Relaxed structures: BaBr2

One point defect at a time was put into BaBr2: Br vacancy (11-fold site); Ba vacancy (site 2 of 2); H interstitial. The perfect cell has 27 atoms. Its lattice was held, and the atoms relaxed.

BaBr2 (P31m), relaxed in r2SCAN (VASP):
{"group": "P31m", "cell": {"a": 8.539, "c": 4.879}, "sites": [["Ba", "1a", 0, 0, 0.9999], ["Ba", "2b", "1/3", "2/3", 0.5001], ["Br", "3c", 0, 0.2565, 0.4999], ["Br", "3c", 0, 0.5909, 0]]}

BaBr2 (P31m), relaxed in PBEsol (VASP):
{"group": "P31m", "cell": {"a": 8.398, "c": 4.79}, "sites": [["Ba", "1a", 0, 0, 0.0002], ["Ba", "2b", "1/3", "2/3", 0.4997], ["Br", "3c", 0, 0.4091, 0], ["Br", "3c", 0, 0.7436, 0.5002]]}

A neutral Br vacancy (11-fold site) in BaBr2 (P31m), 27-atom cell, spin-polarized, relaxed in r2SCAN (VASP):
26
Lattice="4.2695 -7.395 -4.8788 -8.539 0 -4.8788 4.2695 7.395 -4.8788" pbc="T T T"
Br -1.744 -2.987 -9.758
Ba -0.015 0 -9.754
Ba 8.465 0 -9.781
Br -1.744 2.987 -9.758
Br 3.498 0 -9.746
Br -3.148 -5.538 -7.364
Br -3.148 5.538 -7.364
Ba -0.002 -4.887 -7.296
Ba -4.25 -2.512 -7.341
Ba 4.268 -2.466 -7.322
Br 1.096 -1.875 -7.313
Br 6.343 0 -7.316
Br 1.096 1.875 -7.313
Ba -4.25 2.512 -7.341
Ba 4.268 2.466 -7.322
Ba -0.002 4.887 -7.296
Br -2.241 0 -7.237
Br 2.513 -4.369 -4.884
Br -1.722 -3.062 -4.873
Ba 0.02 0 -4.861
Br 3.502 0 -4.881
Br -1.722 3.062 -4.873
Br 2.513 4.369 -4.884
Br -2.256 0 -2.518
Br 1.123 -1.886 -2.4
Br 1.123 1.886 -2.4

A neutral Br vacancy (11-fold site) in BaBr2 (P31m), 27-atom cell, spin-polarized, relaxed in PBEsol (VASP):
26
Lattice="4.1992 -7.2732 -4.7898 -8.3983 0 -4.7898 4.1992 7.2732 -4.7898" pbc="T T T"
Br -1.692 -2.948 -9.583
Ba -0.004 0 -9.578
Br 3.445 0 -9.563
Ba 8.27 0 -9.61
Br -1.692 2.948 -9.583
Br -3.084 -5.466 -7.253
Br -3.084 5.466 -7.253
Ba -4.169 -2.493 -7.238
Ba 4.201 -2.431 -7.185
Br 1.085 -1.832 -7.173
Br 6.234 0 -7.162
Br 1.085 1.832 -7.173
Ba 4.201 2.431 -7.185
Ba -4.169 2.493 -7.238
Ba -0.002 -4.779 -7.134
Br -2.21 0 -7.108
Ba -0.002 4.779 -7.134
Br 2.465 -4.296 -4.793
Br -1.709 -3.005 -4.784
Ba 0.019 0 -4.764
Br 3.441 0 -4.787
Br -1.709 3.005 -4.784
Br 2.465 4.296 -4.793
Br -2.248 0 -2.493
Br 1.113 -1.847 -2.343
Br 1.113 1.847 -2.343

A neutral Ba vacancy (site 2 of 2) in BaBr2 (P31m), 27-atom cell, spin-polarized, relaxed in r2SCAN (VASP):
{"group": "R3", "cell": {"a": 14.79, "c": 14.637}, "sites": [["Ba", "3a", 0, 0, 0.4983], ["Ba", "3a", 0, 0, 0.847], ["Ba", "9b", 0.0023, 0.6615, 0.3314], ["Ba", "9b", 0.0063, 0.3389, 0.8354], ["Br", "9b", 0.08, 0.8404, 0.1695], ["Br", "9b", 0.0826, 0.8372, 0.8353], ["Br", "9b", 0.0855, 0.5804, 0.1578], ["Br", "9b", 0.1826, 0.452, 0.6583], ["Br", "9b", 0.1856, 0.4511, 0.0111], ["Br", "9b", 0.1918, 0.0599, 0.6639]]}

A neutral Ba vacancy (site 2 of 2) in BaBr2 (P31m), 27-atom cell, spin-polarized, relaxed in PBEsol (VASP) (doubtful):
{"group": "R3", "cell": {"a": 14.546, "c": 14.369}, "sites": [["Ba", "3a", 0, 0, 0.4948], ["Ba", "3a", 0, 0, 0.8427], ["Ba", "9b", 0.0046, 0.6675, 0.6656], ["Ba", "9b", 0.006, 0.3243, 0.1714], ["Br", "9b", 0.0678, 0.8404, 0.1705], ["Br", "9b", 0.0822, 0.5773, 0.1616], ["Br", "9b", 0.0862, 0.8393, 0.8313], ["Br", "9b", 0.1818, 0.4536, 0.6562], ["Br", "9b", 0.1873, 0.4536, 0.0134], ["Br", "9b", 0.1939, 0.0642, 0.662]]}

A neutral H interstitial in BaBr2 (P31m), 27-atom cell, spin-polarized, relaxed in r2SCAN (VASP):
28
Lattice="4.2695 -7.395 -4.8788 -8.539 0 -4.8788 4.2695 7.395 -4.8788" pbc="T T T"
Br -1.783 -3.088 -9.756
Ba -0.017 -0.033 -9.751
Br -1.728 2.963 -9.777
Br 3.433 0.015 -9.733
Br 6.364 -0.123 -7.383
Ba 4.298 2.362 -7.367
Ba -0.054 4.858 -7.378
Br -3.184 -5.563 -7.329
Ba -0.009 -5.017 -7.303
Ba -4.257 -2.535 -7.345
Ba 4.177 -2.499 -7.256
Br 1.03 -1.956 -7.31
Br -2.204 -0.066 -7.335
Ba -4.265 2.391 -7.268
Br -3.173 5.443 -7.277
Br 1.081 1.862 -7.248
Br 2.524 -4.449 -4.896
Br -1.781 -3.094 -4.88
Br -5.04 -0.074 -4.88
Ba -0.06 -0.068 -4.865
Br 3.497 -0.077 -4.899
Ba -8.464 -0.046 -4.899
Br 2.898 4.205 -4.894
H 0.839 4.471 -4.868
Br -1.91 2.868 -4.836
Br 1.124 -1.959 -2.486
Br 1.082 1.879 -2.499
Br -2.205 -0.126 -2.358

A neutral H interstitial in BaBr2 (P31m), 27-atom cell, spin-polarized, relaxed in PBEsol (VASP):
28
Lattice="4.1992 -7.2732 -4.7898 -8.3983 0 -4.7898 4.1992 7.2732 -4.7898" pbc="T T T"
Br 1.067 1.804 -11.972
Br -1.75 -3.038 -9.575
Ba -0.021 -0.038 -9.573
Br 3.38 -0.007 -9.563
Br -1.711 2.907 -9.594
Ba -0.009 -4.933 -7.175
Ba -4.19 -2.492 -7.205
Br 1.01 -1.925 -7.176
Br -2.165 -0.068 -7.193
Br 6.261 -0.119 -7.249
Ba 4.227 2.321 -7.238
Ba -0.057 4.777 -7.223
Br -3.135 5.356 -7.16
Ba 4.108 -2.457 -7.14
Br 1.067 1.824 -7.123
Ba -4.19 2.349 -7.138
Br 2.482 -4.372 -4.804
Br -1.746 -3.043 -4.786
Br -4.957 -0.063 -4.789
Ba -0.052 -0.069 -4.775
Br 3.436 -0.071 -4.804
Ba -8.324 -0.024 -4.812
Br -1.857 2.835 -4.755
Br 2.835 4.151 -4.811
H 0.827 4.363 -4.778
Br 1.069 1.853 -2.458
Br 1.099 -1.928 -2.427
Br -2.166 -0.116 -2.321
